Relaxed structures from a DFT study of Co at the Σ5 (310)[001] symmetric tilt grain boundary in fcc Rh

They can include metastable forms and reference structures, such as a clean host or a free molecule. Learned potentials proposed many of the starting structures, and made any amorphous part.

A periodic cell (CoRh151, net moment 3.4 μB), relaxed in r2SCAN with the first 24 atoms held:
152
Lattice="7.6012 6.0093 0 -7.6012 6.0093 0 0 0 23.541" pbc="T T T"
Rh -1.9 2.79 0.584
Rh 1.9 2.79 0.584
Rh -1.9 8.799 0.584
Rh 1.9 8.799 0.584
Rh 0 0.885 0.99
Rh -3.801 6.894 0.99
Rh 0 6.894 0.99
Rh 3.801 6.894 0.99
Rh -5.701 5.105 1.767
Rh -1.9 5.105 1.767
Rh 1.9 5.105 1.767
Rh 5.701 5.105 1.767
Rh -1.9 2.1 21.774
Rh 1.9 2.1 21.774
Rh -1.9 8.109 21.774
Rh 1.9 8.109 21.774
Rh -3.8 3.89 22.551
Rh 0 3.889 22.551
Rh 3.8 3.89 22.551
Rh 0 9.899 22.551
Rh -5.701 5.795 22.957
Rh -1.9 5.795 22.957
Rh 1.9 5.794 22.957
Rh 5.701 5.795 22.957
Rh -3.801 3.301 2.268
Rh 0 3.301 2.267
Rh 3.801 3.302 2.266
Rh 0 9.309 2.267
Rh -1.899 1.506 2.854
Rh 1.903 1.506 2.854
Rh -1.9 7.515 2.854
Rh 1.901 7.515 2.855
Rh -3.801 5.7 3.483
Rh -0.002 5.701 3.483
Rh 3.8 5.702 3.485
Rh 0 11.71 3.482
Rh -1.9 3.897 4.112
Rh 1.899 3.899 4.111
Rh -1.901 9.908 4.111
Rh 1.899 9.906 4.112
Rh 0.003 2.103 4.687
Rh -3.801 8.113 4.688
Rh -0.004 8.113 4.687
Rh 3.8 8.111 4.687
Rh -5.7 6.321 5.266
Rh -1.903 6.322 5.266
Rh 1.893 6.324 5.267
Rh 5.706 6.324 5.266
Rh -3.802 4.511 5.888
Rh 0 4.512 5.889
Rh 3.799 4.523 5.875
Rh -0.003 10.522 5.889
Rh -1.9 2.702 6.506
Rh 1.901 2.708 6.511
Rh -1.907 8.718 6.512
Rh 1.894 8.712 6.506
Rh 0.001 0.914 7.088
Rh -3.804 6.927 7.087
Rh -0.008 6.923 7.087
Rh 3.797 6.923 7.087
Rh -5.702 5.127 7.663
Rh -1.905 5.128 7.663
Rh 1.898 5.127 7.666
Rh 5.697 5.127 7.665
Rh -3.804 3.306 8.284
Rh -0.003 3.327 8.293
Rh 3.797 3.324 8.307
Rh -0.002 9.336 8.293
Rh -1.901 1.509 8.915
Rh -5.688 7.52 8.92
Rh -1.923 7.52 8.921
Rh 1.893 7.518 8.915
Rh -3.804 5.712 9.492
Rh -0.01 5.725 9.514
Rh 3.797 5.721 9.509
Rh 0.003 11.734 9.513
Rh -1.912 3.923 10.008
Rh 1.897 3.917 10.014
Rh -1.905 9.927 10.013
Rh 1.904 9.932 10.008
Rh -0.001 2.126 10.769
Co -3.804 8.134 10.797
Rh -0.004 8.136 10.769
Rh 3.798 8.139 10.779
Rh 1.894 6.242 11.188
Rh 5.701 6.242 11.189
Rh -5.686 6.255 11.189
Rh -1.923 6.257 11.189
Rh 1.907 3.184 12.344
Rh -1.914 9.193 12.344
Rh -1.903 3.204 12.355
Rh 1.896 9.213 12.354
Rh -3.807 5.106 12.749
Rh -0.006 5.105 12.743
Rh 3.794 5.103 12.74
Rh -0.006 11.114 12.743
Rh -5.703 6.893 13.546
Rh -1.907 6.893 13.546
Rh 1.897 6.898 13.542
Rh 5.695 6.898 13.542
Rh -0.005 2.693 14.038
Rh -3.804 8.704 14.042
Rh -0.003 8.702 14.038
Rh 3.797 8.704 14.039
Rh -1.904 4.49 14.621
Rh 1.894 4.489 14.614
Rh -1.904 10.498 14.615
Rh 1.895 10.499 14.621
Rh -0.003 0.297 15.251
Rh -3.804 6.305 15.257
Rh -0.003 6.306 15.252
Rh 3.798 6.305 15.251
Rh -1.901 2.104 15.882
Rh 1.899 2.104 15.881
Rh -1.901 8.113 15.882
Rh 1.898 8.113 15.882
Rh -3.803 3.9 16.457
Rh -0.001 3.9 16.455
Rh 3.798 3.902 16.455
Rh -0.003 9.909 16.454
Rh -5.705 5.692 17.033
Rh -1.903 5.691 17.033
Rh 1.897 5.691 17.032
Rh 5.698 5.691 17.032
Rh -0.003 1.493 17.656
Rh -3.803 7.503 17.656
Rh -0.002 7.503 17.656
Rh 3.798 7.502 17.654
Rh -1.902 3.304 18.278
Rh 1.899 3.304 18.278
Rh -1.901 9.313 18.278
Rh 1.899 9.313 18.279
Rh -3.803 5.096 18.855
Rh -0.003 5.095 18.855
Rh 3.798 5.095 18.854
Rh -0.003 11.104 18.855
Rh -5.704 6.892 19.431
Rh -1.904 6.892 19.431
Rh 1.897 6.891 19.43
Rh 5.697 6.891 19.429
Rh -0.002 2.689 20.058
Rh -3.802 8.698 20.059
Rh -0.002 8.698 20.058
Rh 3.799 8.698 20.058
Rh -1.901 4.505 20.688
Rh 1.901 4.505 20.688
Rh -1.901 10.514 20.688
Rh 1.9 10.514 20.688
Rh -0.001 0.292 21.273
Rh -3.801 6.301 21.273
Rh 0 6.301 21.273
Rh 3.8 6.3 21.273

A slab (CoRh152, net moment 5.3 μB), relaxed in r2SCAN with the first 24 atoms held:
153
Lattice="7.6012 6.0093 0 -7.6012 6.0093 0 0 0 35.29" pbc="T T F"
Rh -1.902 2.07 15.888
Rh 1.899 2.069 15.888
Rh -1.902 8.079 15.888
Rh 1.899 8.079 15.888
Rh -3.802 3.863 16.633
Rh -0.002 3.863 16.633
Rh 3.799 3.863 16.633
Rh -0.002 9.872 16.633
Rh -5.702 5.768 17.058
Rh -1.902 5.768 17.058
Rh 1.899 5.768 17.058
Rh 5.699 5.768 17.058
Rh -1.902 2.848 18.229
Rh 1.899 2.848 18.229
Rh -1.902 8.857 18.229
Rh 1.899 8.857 18.229
Rh -0.002 0.94 18.611
Rh -3.802 6.949 18.611
Rh -0.002 6.949 18.611
Rh 3.799 6.949 18.611
Rh -5.702 5.164 19.42
Rh -1.902 5.164 19.42
Rh 1.899 5.164 19.42
Rh 5.699 5.164 19.42
Rh -1.905 3.291 6.494
Rh 1.895 3.291 6.494
Rh -1.906 9.3 6.494
Rh 1.895 9.3 6.494
Rh -3.805 5.057 7.042
Rh -0.005 5.057 7.042
Rh 3.796 5.057 7.042
Rh -0.005 11.066 7.042
Rh -5.705 6.87 7.572
Rh -1.905 6.87 7.572
Rh 1.896 6.87 7.572
Rh 5.697 6.87 7.572
Rh -0.005 2.652 8.119
Rh -3.806 8.661 8.118
Rh -0.005 8.661 8.118
Rh 3.795 8.661 8.118
Rh -1.906 4.493 8.758
Rh 1.895 4.493 8.758
Rh -1.906 10.503 8.758
Rh 1.895 10.503 8.758
Rh -0.004 0.302 9.364
Rh -3.804 6.311 9.364
Rh -0.004 6.311 9.364
Rh 3.797 6.311 9.364
Rh -1.904 2.077 9.946
Rh 1.897 2.077 9.946
Rh -1.904 8.086 9.946
Rh 1.897 8.086 9.946
Rh -3.805 3.882 10.555
Rh -0.004 3.882 10.555
Rh 3.797 3.882 10.555
Rh -0.004 9.891 10.555
Rh -5.704 5.674 11.14
Rh -1.903 5.674 11.14
Rh 1.897 5.674 11.14
Rh 5.698 5.674 11.14
Rh -0.003 1.472 11.761
Rh -3.804 7.481 11.761
Rh -0.003 7.481 11.761
Rh 3.797 7.481 11.761
Rh -1.903 3.264 12.361
Rh 1.898 3.264 12.361
Rh -1.903 9.273 12.36
Rh 1.898 9.273 12.36
Rh -0.003 11.077 12.95
Rh -3.804 5.068 12.95
Rh -0.003 5.068 12.95
Rh 3.798 5.068 12.95
Rh -5.704 6.869 13.543
Rh -1.903 6.869 13.543
Rh 1.897 6.869 13.543
Rh 5.697 6.869 13.543
Rh -0.003 2.662 14.161
Rh -3.803 8.672 14.161
Rh -0.003 8.671 14.161
Rh 3.798 8.672 14.161
Rh -1.902 4.473 14.779
Rh 1.899 4.473 14.779
Rh -1.902 10.483 14.778
Rh 1.898 10.483 14.779
Rh -0.001 0.261 15.371
Rh -3.802 6.271 15.371
Rh -0.001 6.271 15.372
Rh 3.8 6.271 15.371
Rh -3.802 3.354 19.918
Rh -0.001 3.354 19.918
Rh 3.8 3.354 19.918
Rh -0.001 9.369 19.909
Rh -1.902 1.558 20.497
Rh 1.899 1.558 20.497
Rh -1.9 7.567 20.498
Rh 1.897 7.567 20.498
Rh -3.805 5.756 21.128
Rh -0.003 5.755 21.127
Rh 3.799 5.756 21.128
Rh -0.003 11.767 21.125
Rh -1.903 3.95 21.75
Rh 1.896 3.95 21.749
Rh -1.903 9.96 21.749
Rh 1.896 9.96 21.749
Rh -0.003 2.148 22.337
Rh -3.805 8.16 22.335
Rh -0.003 8.164 22.32
Rh 3.799 8.16 22.335
Rh -5.703 6.359 22.928
Rh -1.904 6.36 22.919
Rh 1.899 6.36 22.919
Rh 5.698 6.359 22.928
Rh -3.806 4.562 23.529
Rh -0.004 4.562 23.531
Rh 3.8 4.562 23.529
Rh -0.003 10.579 23.527
Rh -1.897 8.765 24.136
Rh 1.889 8.766 24.136
Rh -1.905 2.757 24.154
Rh 1.899 2.757 24.153
Rh -0.004 0.966 24.74
Rh -3.805 6.973 24.734
Rh -0.004 6.981 24.72
Rh 3.797 6.973 24.734
Rh -5.704 5.17 25.344
Rh -1.909 5.17 25.329
Rh 1.903 5.171 25.33
Rh 5.697 5.169 25.344
Rh -3.808 3.393 25.926
Rh -0.004 3.388 25.924
Rh 3.799 3.393 25.927
Rh -0.003 9.393 25.925
Rh -1.907 1.575 26.537
Rh 1.896 1.574 26.538
Rh -1.913 7.59 26.526
Rh 1.903 7.592 26.527
Rh -0.005 5.792 27.086
Rh -3.798 5.744 27.184
Rh 3.786 5.744 27.185
Rh -0.005 11.747 27.161
Rh -1.907 9.964 27.717
Rh 1.897 9.964 27.716
Rh -1.919 3.944 27.754
Rh 1.909 3.944 27.752
Rh -0.005 8.155 28.247
Rh -0.005 2.144 28.286
Rh -3.797 8.142 28.251
Rh 3.789 8.143 28.252
Rh -5.712 6.378 28.803
Rh -1.867 6.358 28.82
Rh 1.857 6.358 28.82
Rh 5.702 6.378 28.802
Co -0.005 4.549 29.245

A slab (CoRh151, net moment 9.1 μB), relaxed in r2SCAN with the first 24 atoms held:
152
Lattice="7.6012 6.0093 0 -7.6012 6.0093 0 0 0 35.29" pbc="T T F"
Rh -1.902 2.07 15.888
Rh 1.899 2.069 15.888
Rh -1.902 8.079 15.888
Rh 1.899 8.079 15.888
Rh -3.802 3.863 16.633
Rh -0.002 3.863 16.633
Rh 3.799 3.863 16.633
Rh -0.002 9.872 16.633
Rh -5.702 5.768 17.058
Rh -1.902 5.768 17.058
Rh 1.899 5.768 17.058
Rh 5.699 5.768 17.058
Rh -1.902 2.848 18.229
Rh 1.899 2.848 18.229
Rh -1.902 8.857 18.229
Rh 1.899 8.857 18.229
Rh -0.002 0.94 18.611
Rh -3.802 6.949 18.611
Rh -0.002 6.949 18.611
Rh 3.799 6.949 18.611
Rh -5.702 5.164 19.42
Rh -1.902 5.164 19.42
Rh 1.899 5.164 19.42
Rh 5.699 5.164 19.42
Rh -1.906 3.291 6.494
Rh 1.895 3.291 6.494
Rh -1.906 9.3 6.494
Rh 1.895 9.3 6.494
Rh -3.805 5.057 7.042
Rh -0.005 5.057 7.042
Rh 3.796 5.057 7.042
Rh -0.005 11.066 7.042
Rh -5.705 6.87 7.572
Rh -1.904 6.87 7.572
Rh 1.896 6.87 7.572
Rh 5.697 6.87 7.572
Rh -0.005 2.652 8.118
Rh -3.806 8.661 8.119
Rh -0.005 8.661 8.118
Rh 3.795 8.661 8.118
Rh -1.906 4.493 8.758
Rh 1.895 4.494 8.758
Rh -1.906 10.503 8.758
Rh 1.895 10.503 8.758
Rh -0.004 0.302 9.364
Rh -3.804 6.311 9.364
Rh -0.004 6.311 9.364
Rh 3.797 6.311 9.364
Rh -1.904 2.077 9.946
Rh 1.897 2.077 9.946
Rh -1.904 8.086 9.946
Rh 1.897 8.086 9.946
Rh -3.805 3.882 10.555
Rh -0.004 3.882 10.555
Rh 3.797 3.882 10.555
Rh -0.004 9.891 10.555
Rh -5.704 5.674 11.14
Rh -1.903 5.674 11.141
Rh 1.897 5.674 11.14
Rh 5.698 5.674 11.141
Rh -0.003 1.472 11.761
Rh -3.804 7.481 11.761
Rh -0.003 7.481 11.761
Rh 3.797 7.481 11.761
Rh -1.903 3.264 12.36
Rh 1.898 3.264 12.36
Rh -1.902 9.273 12.361
Rh 1.898 9.273 12.36
Rh -3.803 5.068 12.95
Rh -0.003 5.068 12.95
Rh 3.798 5.068 12.95
Rh -0.003 11.077 12.95
Rh -5.704 6.869 13.543
Rh -1.904 6.868 13.543
Rh 1.897 6.868 13.543
Rh 5.697 6.869 13.543
Rh -0.003 2.662 14.161
Rh -3.803 8.671 14.161
Rh -0.003 8.671 14.161
Rh 3.798 8.672 14.161
Rh -1.902 4.473 14.779
Rh 1.899 4.473 14.779
Rh -1.902 10.483 14.779
Rh 1.899 10.483 14.779
Rh -0.001 0.261 15.371
Rh -3.802 6.271 15.371
Rh -0.001 6.271 15.372
Rh 3.799 6.271 15.371
Rh -3.802 3.356 19.916
Rh 0 3.356 19.916
Rh 3.799 3.356 19.916
Rh -0.001 9.366 19.916
Rh -1.902 1.559 20.497
Rh 1.9 1.559 20.494
Rh -1.902 7.569 20.497
Rh 1.898 7.568 20.494
Rh -3.803 5.758 21.127
Rh -0.003 5.758 21.127
Rh 3.795 5.758 21.129
Rh -0.001 11.768 21.128
Rh 1.898 3.949 21.748
Rh -1.903 3.952 21.747
Rh 1.895 9.959 21.748
Rh -1.903 9.962 21.753
Rh -0.001 2.152 22.33
Rh -3.802 8.161 22.335
Rh -0.004 8.161 22.334
Rh 3.797 8.161 22.33
Rh -5.703 6.36 22.921
Rh -1.903 6.361 22.927
Rh 1.897 6.36 22.921
Rh 5.698 6.362 22.927
Rh -3.802 4.565 23.524
Rh -0.005 4.565 23.525
Rh 3.795 4.564 23.529
Rh -0.001 10.574 23.529
Rh -1.904 2.76 24.142
Rh 1.901 2.761 24.144
Rh 1.893 8.769 24.143
Rh -1.903 8.757 24.153
Rh -0.001 0.965 24.726
Rh -3.797 6.975 24.736
Rh -0.012 6.975 24.737
Rh 3.793 6.973 24.727
Rh -5.697 5.174 25.332
Rh -1.905 5.186 25.346
Rh 1.889 5.174 25.332
Rh 5.697 5.164 25.337
Rh -3.809 3.395 25.919
Rh -0.001 3.396 25.92
Rh 3.817 3.373 25.925
Rh -0.024 9.383 25.925
Rh -1.905 1.572 26.517
Rh 1.9 1.578 26.523
Co -1.906 7.569 26.537
Rh 1.89 7.587 26.524
Rh -3.786 5.762 27.149
Rh -0.024 5.764 27.147
Rh 3.791 5.74 27.156
Rh 0.001 11.749 27.155
Rh -1.904 3.95 27.701
Rh 1.904 3.952 27.714
Rh -1.905 9.944 27.703
Rh 1.889 9.961 27.715
Rh -0.003 2.133 28.233
Rh -3.775 8.15 28.215
Rh 3.796 8.143 28.233
Rh -0.036 8.151 28.215
Rh -5.697 6.376 28.793
Rh -1.905 6.418 28.769
Rh 1.886 6.377 28.793
Rh 5.697 6.376 28.784

A slab (CoRh151, net moment 5.9 μB), relaxed in r2SCAN with the first 24 atoms held:
152
Lattice="7.6012 6.0093 0 -7.6012 6.0093 0 0 0 35.29" pbc="T T F"
Rh -1.902 2.07 15.888
Rh 1.899 2.069 15.888
Rh -1.902 8.079 15.888
Rh 1.899 8.079 15.888
Rh -3.802 3.863 16.633
Rh -0.002 3.863 16.633
Rh 3.799 3.863 16.633
Rh -0.002 9.872 16.633
Rh -5.702 5.768 17.058
Rh -1.902 5.768 17.058
Rh 1.899 5.768 17.058
Rh 5.699 5.768 17.058
Rh -1.902 2.848 18.229
Rh 1.899 2.848 18.229
Rh -1.902 8.857 18.229
Rh 1.899 8.857 18.229
Rh -0.002 0.94 18.611
Rh -3.802 6.949 18.611
Rh -0.002 6.949 18.611
Rh 3.799 6.949 18.611
Rh -5.702 5.164 19.42
Rh -1.902 5.164 19.42
Rh 1.899 5.164 19.42
Rh 5.699 5.164 19.42
Rh -1.906 3.291 6.494
Rh 1.895 3.291 6.494
Rh -1.906 9.3 6.494
Rh 1.895 9.3 6.494
Rh -3.805 5.057 7.042
Rh -0.005 5.057 7.042
Rh 3.796 5.057 7.042
Rh -0.005 11.066 7.042
Rh -5.705 6.87 7.572
Rh -1.905 6.87 7.572
Rh 1.896 6.87 7.572
Rh 5.697 6.87 7.572
Rh -0.005 2.652 8.119
Rh -3.806 8.661 8.118
Rh -0.005 8.661 8.118
Rh 3.795 8.661 8.119
Rh -1.906 4.493 8.758
Rh 1.895 4.494 8.758
Rh -1.906 10.503 8.758
Rh 1.895 10.503 8.758
Rh -0.004 0.302 9.364
Rh -3.804 6.311 9.364
Rh -0.004 6.311 9.364
Rh 3.797 6.311 9.364
Rh -1.904 2.077 9.946
Rh 1.897 2.077 9.946
Rh -1.904 8.086 9.946
Rh 1.897 8.086 9.946
Rh -3.805 3.882 10.555
Rh -0.004 3.882 10.555
Rh 3.797 3.882 10.555
Rh -0.004 9.891 10.555
Rh -5.704 5.674 11.14
Rh -1.903 5.674 11.14
Rh 1.897 5.674 11.14
Rh 5.698 5.674 11.14
Rh -0.003 1.472 11.761
Rh -3.804 7.481 11.761
Rh -0.003 7.481 11.761
Rh 3.797 7.481 11.761
Rh -1.902 3.264 12.36
Rh 1.898 3.264 12.361
Rh -1.903 9.273 12.36
Rh 1.898 9.273 12.36
Rh -3.803 5.068 12.95
Rh -0.003 5.068 12.95
Rh 3.798 5.068 12.95
Rh -0.003 11.077 12.95
Rh -5.704 6.869 13.543
Rh -1.904 6.869 13.543
Rh 1.897 6.868 13.543
Rh 5.697 6.869 13.543
Rh -0.003 2.662 14.161
Rh -3.803 8.671 14.161
Rh -0.003 8.672 14.161
Rh 3.798 8.671 14.161
Rh -1.902 4.473 14.779
Rh 1.899 4.473 14.779
Rh -1.902 10.483 14.779
Rh 1.899 10.483 14.779
Rh -0.001 0.261 15.371
Rh -3.802 6.271 15.371
Rh -0.001 6.271 15.372
Rh 3.799 6.27 15.371
Rh -3.802 3.355 19.916
Rh -0.001 3.356 19.915
Rh 3.799 3.354 19.918
Rh -0.001 9.364 19.918
Rh -1.902 1.559 20.497
Rh 1.898 1.559 20.496
Rh -1.902 7.57 20.496
Rh 1.899 7.568 20.496
Rh -3.803 5.758 21.125
Rh -0.003 5.758 21.126
Rh 3.799 5.756 21.127
Rh -0.004 11.766 21.127
Rh -1.904 3.951 21.747
Rh 1.896 3.951 21.748
Rh 1.898 9.961 21.748
Rh -1.904 9.961 21.758
Rh -0.001 2.151 22.333
Rh -3.804 8.161 22.332
Rh -0.002 8.161 22.331
Rh 3.797 8.16 22.333
Rh -5.702 6.361 22.922
Rh -1.903 6.359 22.923
Rh 1.896 6.361 22.923
Rh 5.698 6.361 22.925
Rh -3.803 4.566 23.526
Rh -0.003 4.566 23.527
Rh 3.794 4.567 23.531
Rh 0.001 10.577 23.531
Rh -1.903 2.758 24.144
Rh 1.899 2.756 24.15
Rh -1.903 8.773 24.138
Rh 1.896 8.767 24.15
Rh 0.001 0.967 24.73
Rh -3.802 6.975 24.73
Rh -0.007 6.975 24.73
Rh 3.793 6.977 24.73
Rh -5.702 5.173 25.331
Rh -1.904 5.176 25.341
Rh 1.895 5.173 25.331
Rh 5.698 5.171 25.34
Rh -3.8 3.398 25.924
Rh -0.008 3.398 25.925
Rh 3.795 3.391 25.932
Rh -0.002 9.402 25.931
Rh -1.905 1.561 26.519
Rh 1.902 1.577 26.532
Rh -1.905 7.601 26.514
Rh 1.889 7.587 26.532
Rh -3.79 5.745 27.189
Rh -0.023 5.746 27.189
Rh 3.791 5.743 27.163
Rh -0.001 11.752 27.163
Rh -1.905 3.94 27.701
Rh 1.878 3.963 27.712
Rh -1.904 9.957 27.712
Rh 1.913 9.971 27.712
Rh -0.005 2.134 28.241
Rh 3.796 8.144 28.241
Rh -3.799 8.143 28.255
Rh -0.012 8.144 28.256
Co -1.906 6.375 28.703
Rh -5.703 6.386 28.796
Rh 1.893 6.387 28.795
Rh 5.696 6.382 28.791

A slab (CoRh151, net moment 8.4 μB), relaxed in r2SCAN with the first 24 atoms held:
152
Lattice="7.6012 6.0093 0 -7.6012 6.0093 0 0 0 35.29" pbc="T T F"
Rh -1.902 2.07 15.888
Rh 1.899 2.069 15.888
Rh -1.902 8.079 15.888
Rh 1.899 8.079 15.888
Rh -3.802 3.863 16.633
Rh -0.002 3.863 16.633
Rh 3.799 3.863 16.633
Rh -0.002 9.872 16.633
Rh -5.702 5.768 17.058
Rh -1.902 5.768 17.058
Rh 1.899 5.768 17.058
Rh 5.699 5.768 17.058
Rh -1.902 2.848 18.229
Rh 1.899 2.848 18.229
Rh -1.902 8.857 18.229
Rh 1.899 8.857 18.229
Rh -0.002 0.94 18.611
Rh -3.802 6.949 18.611
Rh -0.002 6.949 18.611
Rh 3.799 6.949 18.611
Rh -5.702 5.164 19.42
Rh -1.902 5.164 19.42
Rh 1.899 5.164 19.42
Rh 5.699 5.164 19.42
Rh -1.906 3.291 6.494
Rh 1.895 3.291 6.494
Rh -1.905 9.3 6.494
Rh 1.895 9.3 6.494
Rh -3.805 5.057 7.042
Rh -0.005 5.057 7.042
Rh 3.796 5.057 7.042
Rh -0.005 11.066 7.042
Rh -5.705 6.87 7.572
Rh -1.904 6.87 7.572
Rh 1.896 6.87 7.572
Rh 5.697 6.87 7.572
Rh -0.005 2.652 8.119
Rh -3.806 8.661 8.119
Rh -0.005 8.661 8.119
Rh 3.795 8.661 8.119
Rh -1.906 4.494 8.758
Rh 1.895 4.494 8.758
Rh -1.906 10.503 8.758
Rh 1.895 10.503 8.758
Rh -0.004 0.302 9.364
Rh -3.805 6.311 9.364
Rh -0.004 6.311 9.364
Rh 3.797 6.311 9.364
Rh -1.904 2.077 9.946
Rh 1.897 2.077 9.946
Rh -1.904 8.086 9.946
Rh 1.897 8.086 9.946
Rh -3.804 3.882 10.555
Rh -0.004 3.882 10.555
Rh 3.797 3.882 10.555
Rh -0.004 9.891 10.555
Rh -5.704 5.674 11.14
Rh -1.903 5.674 11.14
Rh 1.897 5.674 11.14
Rh 5.698 5.674 11.141
Rh -0.003 1.472 11.761
Rh -3.804 7.481 11.761
Rh -0.003 7.481 11.761
Rh 3.797 7.481 11.761
Rh -1.903 3.264 12.361
Rh 1.898 3.264 12.361
Rh -1.903 9.273 12.361
Rh 1.898 9.273 12.36
Rh -3.803 5.068 12.95
Rh -0.003 5.068 12.95
Rh 3.798 5.068 12.95
Rh -0.003 11.077 12.95
Rh -5.704 6.869 13.543
Rh -1.904 6.868 13.543
Rh 1.897 6.869 13.543
Rh 5.698 6.869 13.543
Rh -0.003 2.662 14.161
Rh -3.804 8.671 14.161
Rh -0.003 8.671 14.161
Rh 3.798 8.671 14.161
Rh -1.902 4.473 14.779
Rh 1.899 4.473 14.779
Rh -1.902 10.483 14.779
Rh 1.899 10.483 14.779
Rh -0.001 0.261 15.372
Rh -3.802 6.271 15.371
Rh -0.001 6.271 15.372
Rh 3.799 6.271 15.371
Rh -3.801 3.355 19.918
Rh -0.002 3.356 19.917
Rh 3.8 3.356 19.917
Rh -0.001 9.365 19.917
Rh -1.901 1.56 20.502
Rh 1.899 1.559 20.496
Rh -1.902 7.567 20.497
Rh 1.898 7.568 20.496
Rh -3.805 5.757 21.128
Rh -0.002 5.757 21.128
Rh 3.797 5.759 21.125
Rh -0.002 11.768 21.126
Rh 1.9 3.953 21.747
Rh -1.904 9.961 21.748
Rh 1.894 9.962 21.748
Rh -1.904 3.953 21.75
Rh 0.003 2.156 22.336
Rh -3.804 8.16 22.333
Rh -0.002 8.161 22.334
Rh 3.792 8.164 22.336
Rh -5.707 6.357 22.928
Rh -1.903 6.36 22.926
Rh 1.9 6.357 22.927
Rh 5.698 6.37 22.909
Rh -3.805 4.566 23.528
Rh -0.002 4.566 23.528
Rh 3.8 4.565 23.529
Rh -0.007 10.574 23.53
Rh -1.904 2.761 24.149
Rh 1.894 2.757 24.139
Rh -1.904 8.765 24.147
Rh 1.9 8.765 24.14
Rh -0.006 0.964 24.732
Rh -3.807 6.976 24.729
Rh -0.002 6.976 24.729
Rh 3.798 6.972 24.732
Rh -5.708 5.171 25.341
Rh -1.904 5.17 25.34
Rh 1.899 5.172 25.341
Rh 5.697 5.167 25.329
Rh -3.808 3.391 25.927
Rh -0.001 3.392 25.926
Rh 3.814 3.396 25.936
Rh -0.023 9.406 25.937
Rh -1.905 1.568 26.532
Rh 1.899 1.58 26.525
Rh -1.905 7.588 26.525
Rh 1.89 7.589 26.526
Rh -3.81 5.745 27.164
Rh -0.002 5.744 27.164
Rh 3.816 5.726 27.171
Rh -0.026 11.737 27.171
Rh -1.905 3.945 27.712
Rh 1.904 3.953 27.71
Co -1.904 9.982 27.7
Rh 1.887 9.963 27.71
Rh 0.001 2.129 28.245
Rh 3.79 8.138 28.245
Rh -3.794 8.153 28.247
Rh -0.016 8.153 28.247
Rh -5.711 6.383 28.802
Rh -1.905 6.381 28.785
Rh 1.902 6.383 28.802
Rh 5.696 6.356 28.809
